Relaxed surfaces of SbGa29Ho15 (Cm)

Miller indices refer to the conventional cell with roughly a = 10.9 Å, b = 12.5 Å, c = 14.2 Å, beta = 108.0°. A slab's termination, or an adsorbate's site, needn't be the most stable one. Unless it was free, the lattice is the bulk crystal's, which may come from another functional.

A (001) slab (29 Ga, 15 Ho and 1 Sb atoms), relaxed in r2SCAN with the first 15 atoms held:
45
Lattice="8.3014 0 0 -1.137 8.2232 0 0 0 27.2904" pbc="T T F"
Ga 2.094 2.404 11.434
Ga 7.259 5.169 11.399
Ga 4.127 7.899 11.399
Ga 6.286 0.86 13.23
Ga 3.136 3.599 13.248
Ga -0.009 6.344 13.23
Ho 3.205 0.488 13.659
Ho 0.045 3.242 13.659
Ho 5.205 5.974 13.656
Ga 0.112 0.129 14.085
Ga 5.268 2.864 14.09
Ga 2.115 5.61 14.09
Ga 1.144 1.313 15.903
Ga 6.303 4.06 15.901
Ga 3.158 6.8 15.901
Sb 0.013 0.015 7.474
Ga 4.922 2.515 7.809
Ga 1.817 5.22 7.809
Ho 2.075 2.381 8.322
Ho 7.22 5.159 8.364
Ho 4.121 7.858 8.364
Ga 4.143 4.755 8.502
Ga 7.124 2.026 8.736
Ga 1.031 7.334 8.736
Ga 3.167 0.482 10.469
Ga 0.044 3.203 10.469
Ga 5.122 5.879 10.493
Ho 0.059 0.067 10.913
Ho 5.203 2.839 11.011
Ho 2.099 5.543 11.011
Ho 6.306 0.884 16.33
Ho 3.156 3.622 16.337
Ho 0.012 6.367 16.33
Ga 3.241 0.543 16.849
Ga 0.094 3.285 16.849
Ga 5.243 6.017 16.855
Ga 4.287 1.753 18.749
Ga 1.149 4.487 18.749
Ga 6.304 7.236 18.738
Ho 1.188 1.363 18.997
Ho 6.352 4.108 19.002
Ho 3.199 6.855 19.002
Ga 6.592 1.217 19.412
Ga 3.457 3.968 19.421
Ga 0.303 6.696 19.412

A (11-1) slab (58 Ga, 30 Ho and 2 Sb atoms), relaxed in r2SCAN with the first 42 atoms held:
90
Lattice="8.3014 0 0 -4.0081 14.4145 0 0 0 30.9003" pbc="T T F"
Ga -0.009 7.286 11.802
Ga -3.124 14.231 12.2
Ho 7.215 2.16 12.324
Ga 5.171 4.565 12.357
Ga 2.085 11.483 12.836
Ho 0.022 13.842 12.832
Ga 2.082 1.779 12.927
Ga -1.025 8.776 13.397
Ho -3.092 11.171 13.364
Ga 3.24 13.51 13.435
Ga 4.127 6.097 13.889
Ho 2.068 8.498 13.88
Ga 0.007 10.89 13.888
Ga 1.029 3.514 14.19
Ho -1.076 5.838 14.403
Ga 5.149 8.223 14.376
Ga 5.953 0.616 14.749
Ho 4.046 3.104 14.919
Ga 2.057 5.521 14.971
Ho 0.941 0.347 15.398
Ga -1.055 12.419 15.408
Sb 7.211 2.768 15.503
Ho 2.057 12.113 15.947
Ga 4.131 9.716 15.965
Ga 4.039 0.052 16.063
Ga 0.957 7.062 16.441
Ho -1.092 9.439 16.468
Ga -3.135 11.827 16.47
Ga 1.999 9.176 16.944
Ga 5.952 4.52 16.957
Ho 4.042 6.791 16.992
Ga 2.867 1.698 17.373
Ho 0.953 4.099 17.514
Ga -1.084 6.456 17.543
Ho 6.016 1.308 18.039
Ga 4.078 13.386 17.952
Ga 4.045 3.667 18.117
Ga 0.978 10.655 18.546
Ho -1.098 13.05 18.528
Ga 0.919 0.989 18.604
Ho 4.068 10.371 19.036
Ga -2.179 7.975 19.052
Ga 0.284 9.415 7.86
Ho -1.709 11.755 7.957
Ga 1.378 11.575 8.311
Ga 5.477 6.645 8.371
Ga -2.096 8.969 8.449
Ho 3.14 9.25 8.383
Ho 0.075 6.635 8.83
Ga 2.329 3.997 8.868
Ga 3.166 6.291 9.13
Ga 7.515 1.275 9.302
Ho 5.211 3.942 9.338
Ga 0.092 13.34 9.506
Ga 0.027 3.588 9.654
Ho 2.08 1.271 9.808
Ga 5.252 0.93 10.238
Ga 5.279 10.477 10.274
Ho 3.161 12.917 10.25
Ga -1.952 12.634 10.779
Ga 2.173 7.767 10.869
Ho -0.009 10.232 10.882
Ga -1.017 5.121 11.306
Ho 5.203 7.581 11.347
Ga 3.139 9.961 11.312
Ga 4.113 2.456 11.787
Ho 2.066 4.898 11.814
Ga 1.99 12.802 19.05
Ho 0.935 7.676 19.497
Ga -1.173 10.139 19.527
Ga 3.009 5.265 19.618
Ga 3.936 7.497 19.983
Ga -0.229 2.59 20.051
Ho 6.161 5.042 20.095
Ho 2.884 2.235 20.582
Ga 0.853 4.687 20.635
Ga 0.921 14.29 20.721
Ga 5.886 2.105 21
Ho 4.047 13.97 21.024
Ga -2.2 11.623 21.225
Ho 0.908 11.292 21.533
Ga -1.383 13.917 21.531
Ga 2.959 8.964 21.735
Ho -2.231 8.602 22.008
Ga 3.802 11.251 21.997
Ga -0.107 6.305 22.177
Ga 4.504 3.683 22.424
Ho 2.926 6.089 22.499
Ga 0.664 8.585 22.568
Sb 5.87 5.77 23.326

A (110) slab (58 Ga, 30 Ho and 2 Sb atoms), relaxed in r2SCAN with the first 44 atoms held:
90
Lattice="8.3014 0 0 -2.8711 13.9411 0 0 0 31.3165" pbc="T T F"
Ga 5.217 1.766 11.907
Ga 4.273 6.402 11.919
Ho 0.051 1.179 12.176
Ga 1.219 9.952 12.439
Ga 3.219 0.528 12.466
Ho 4.331 9.399 12.717
Ga 0.095 4.234 13.008
Ga -0.861 8.871 12.994
Ho 3.23 3.755 13.25
Ga 4.219 12.491 13.338
Ga 6.308 3.163 13.536
Ho -0.794 11.908 13.729
Ga 3.252 6.744 14.073
Ga 2.304 11.293 14.119
Ho 6.341 6.237 14.323
Ga 2.166 1.272 14.479
Ga 1.128 5.735 14.583
Ho 5.183 0.526 14.858
Ga 6.352 9.347 15.092
Sb -2.824 13.865 15.158
Ho 1.176 8.748 15.386
Ga 5.263 3.589 15.66
Ga 4.295 8.223 15.656
Ho 0.061 3.089 15.944
Ga 1.133 11.937 16.122
Ga 3.194 2.51 16.241
Ho 4.282 11.244 16.46
Ga 0.112 6.091 16.735
Ga -0.815 10.665 16.753
Ho 3.205 5.592 16.984
Ga 6.286 5.088 17.244
Ga 7.089 0.576 17.339
Ho -0.781 13.857 17.569
Ga 3.222 8.655 17.77
Ga 2.311 13.163 17.832
Ho 6.347 8.103 18.036
Ga 2.094 2.978 18.319
Ga 1.144 7.578 18.316
Ho 5.179 2.446 18.628
Ga -1.987 11.295 18.763
Ga 0.053 1.863 18.9
Ho 1.159 10.621 19.074
Ga 5.268 5.45 19.394
Ga 4.377 10.01 19.392
Ga 6.864 4.656 7.883
Ho 1.423 4.999 8.112
Ga 4.539 3.82 8.218
Ga 2.403 13.409 8.314
Ga 0.035 12.71 8.506
Ga 1.453 7.803 8.715
Ho 5.42 13.389 8.659
Ga 0.073 2.475 8.957
Ga -0.818 6.903 9.1
Ho 4.361 7.526 9.155
Ga 6.035 1.638 9.473
Ga 4.482 10.535 9.534
Ho 3.004 1.753 9.599
Ho -0.819 10.041 10.038
Ga 3.311 4.852 10.293
Ga 2.305 9.527 10.262
Ho 6.357 4.438 10.824
Ga -0.802 13.1 10.815
Ga 1.169 3.725 10.882
Ho 2.262 12.566 11.147
Ga 6.44 7.419 11.333
Ga 5.411 11.954 11.337
Ho 1.184 6.863 11.708
Ho 0.053 4.94 19.609
Ga 3.103 4.489 19.941
Ga 1.218 13.77 19.909
Ho 4.279 13.099 20.145
Ga 0.095 8.097 20.448
Ho 3.226 7.439 20.528
Ga -0.869 12.557 20.556
Ga 6.243 7.002 20.969
Ho 2.179 1.848 21.22
Ga 7.411 2.01 21.244
Ga 3.12 10.502 21.414
Ga 5.043 1.34 21.648
Ho -1.933 9.989 21.733
Ho 5.21 4.27 22.186
Ga 2.109 4.921 22.2
Ga 1.08 9.408 22.392
Ga -0.147 3.97 22.556
Ho 1.28 12.496 22.593
Ga -2.089 13.661 22.565
Ho -0.124 6.762 23.199
Ga 5.261 7.349 23.24
Sb 4.324 11.922 23.315
Ga 2.779 7.206 23.418

A (20-1) slab (58 Ga, 30 Ho and 2 Sb atoms), relaxed in r2SCAN with the first 36 atoms held:
90
Lattice="12.5181 0 0 -6.2591 13.5892 0 0 0 26.0532" pbc="T T F"
Ga 2.083 2.891 11.031
Ga 6.259 2.883 10.978
Ga 10.435 2.891 11.031
Ga 0 3.892 11.67
Ga 4.182 3.859 11.698
Ga 8.336 3.859 11.698
Ho 0 0.749 11.915
Ho 4.158 0.696 11.856
Ho 8.361 0.696 11.856
Ga -2.128 11.038 12.134
Ga 2.128 11.038 12.134
Ga 6.259 11.05 12.126
Ga 0 12.052 12.527
Ga -4.19 12.181 12.628
Ga 4.19 12.181 12.628
Ho 0 8.924 12.947
Ho 4.183 8.922 12.946
Ho 8.335 8.922 12.946
Ga 0 5.826 13.106
Ga 4.174 5.809 13.111
Ga 8.344 5.809 13.111
Ga -2.09 6.733 13.882
Ga 2.09 6.733 13.882
Ga 6.259 6.728 13.887
Ho 2.046 3.637 14.045
Ho 10.472 3.637 14.045
Ho 6.259 3.628 14.056
Ga 2.056 0.326 14.303
Ga 10.462 0.326 14.303
Sb 6.259 0.375 14.295
Ga 0 1.448 14.898
Ga 4.018 1.573 14.856
Ga 8.5 1.573 14.856
Ho -2.139 11.783 15.107
Ho 2.139 11.783 15.107
Ho 6.259 11.794 15.08
Ga -2.096 4.761 8.03
Ga 2.096 4.761 8.03
Ga 6.259 4.784 8.003
Sb 6.259 13.46 8.439
Ho 0 2.975 8.689
Ho 4.193 2.972 8.703
Ho 8.325 2.972 8.703
Ga 4.174 5.91 8.738
Ga 8.344 5.91 8.738
Ga 0 5.883 8.783
Ga -2.082 13.258 8.831
Ga 2.082 13.258 8.831
Ga 2.177 0.848 9.634
Ga 6.259 0.829 9.551
Ga 10.341 0.848 9.634
Ho 0 11.411 9.671
Ho -4.168 11.421 9.758
Ho 4.168 11.421 9.758
Ga 4.177 8.134 9.945
Ga 8.341 8.134 9.945
Ga 0 8.11 9.985
Ga -2.085 9.263 10.413
Ga 2.085 9.263 10.413
Ga 6.259 9.294 10.376
Ho -2.102 6.152 10.845
Ho 2.102 6.152 10.845
Ho 6.259 6.153 10.837
Ga -2.084 8.647 15.337
Ga 2.084 8.647 15.337
Ga 6.259 8.652 15.319
Ga -4.177 9.689 16.04
Ga 0 9.72 16.04
Ga 4.177 9.689 16.04
Ho 0 6.48 16.153
Ho 4.162 6.483 16.165
Ho 8.357 6.483 16.165
Ga 0 3.366 16.55
Ga 4.177 3.376 16.619
Ga 8.341 3.376 16.619
Ga -2.079 4.621 17.001
Ga 2.079 4.621 17.001
Ga 6.259 4.645 16.996
Ho 2.079 1.179 17.207
Ho 10.439 1.179 17.207
Ho 6.259 1.211 17.256
Ga -4.174 11.603 17.819
Ga 0 11.612 17.839
Ga 4.174 11.603 17.819
Ga -2.087 12.918 17.99
Ga 2.087 12.918 17.99
Ga 6.259 12.906 18
Ho -2.093 9.633 18.096
Ho 2.093 9.633 18.096
Ho 6.259 9.627 18.099
